Relaxed structures: P-3m1 Hf2N2S(0001) on P63mc GaN(10-10)

3 cells of Hf2N2S(0001) on 2 of GaN(10-10), with [01-10] along [1-21-3]; the film is strained by +2.9% and −3.2% in the plane and +0.3% along its normal. The learned potential PET-MAD placed the film on the substrate, for up to three pairs of terminations. DFT then relaxed up to 6 Å on each side of the interface, with the rest of the substrate held and the rest of the film rigid, and the same atoms of each slab alone.

The strained slab of P-3m1 Hf2N2S(0001) alone (24 Hf, 24 N and 12 S atoms), relaxed in r2SCAN+rVV10:
60
Lattice="3.1824 5.1828 0 -3.1824 5.1828 0 0 0 38.4" pbc="T T F"
N -0.937 3.308 7.159
N 2.245 5.036 7.159
N -0.937 6.763 7.16
Hf 1.167 3.308 7.689
Hf -2.015 5.036 7.689
Hf 1.167 6.764 7.689
S 0.134 1.581 9.574
S 0.134 5.036 9.574
S 0.134 8.491 9.574
Hf -0.862 3.309 11.48
Hf 2.321 5.036 11.48
Hf -0.862 6.764 11.48
N 1.221 3.308 11.924
N -1.961 5.036 11.924
N 1.221 6.764 11.924
N -0.817 3.308 13.642
N 2.365 5.036 13.642
N -0.817 6.763 13.642
Hf 1.264 3.31 14.091
Hf -1.919 5.037 14.091
Hf 1.264 6.765 14.091
S 0.212 1.579 15.989
S 0.212 5.034 15.989
S 0.212 8.489 15.989
Hf -0.844 3.308 17.887
Hf 2.338 5.035 17.887
Hf -0.844 6.763 17.887
N 1.237 3.309 18.336
N -1.945 5.036 18.336
N 1.237 6.764 18.336
N -0.817 3.308 20.053
N 2.365 5.036 20.053
N -0.817 6.763 20.053
Hf 1.264 3.31 20.502
Hf -1.919 5.037 20.502
Hf 1.264 6.765 20.502
S 0.212 1.579 22.4
S 0.212 5.034 22.4
S 0.212 8.489 22.4
Hf -0.844 3.308 24.298
Hf 2.338 5.035 24.298
Hf -0.844 6.763 24.298
N 1.237 3.309 24.747
N -1.945 5.036 24.747
N 1.237 6.764 24.747
N -0.817 3.308 26.465
N 2.365 5.036 26.465
N -0.817 6.763 26.465
Hf 1.265 3.309 26.916
Hf -1.918 5.037 26.916
Hf 1.265 6.765 26.916
S 0.272 1.58 28.81
S 0.272 5.035 28.81
S 0.272 8.49 28.81
Hf -0.762 3.309 30.705
Hf 2.42 5.036 30.705
Hf -0.762 6.764 30.705
N 1.339 3.31 31.241
N -1.843 5.038 31.241
N 1.339 6.766 31.241
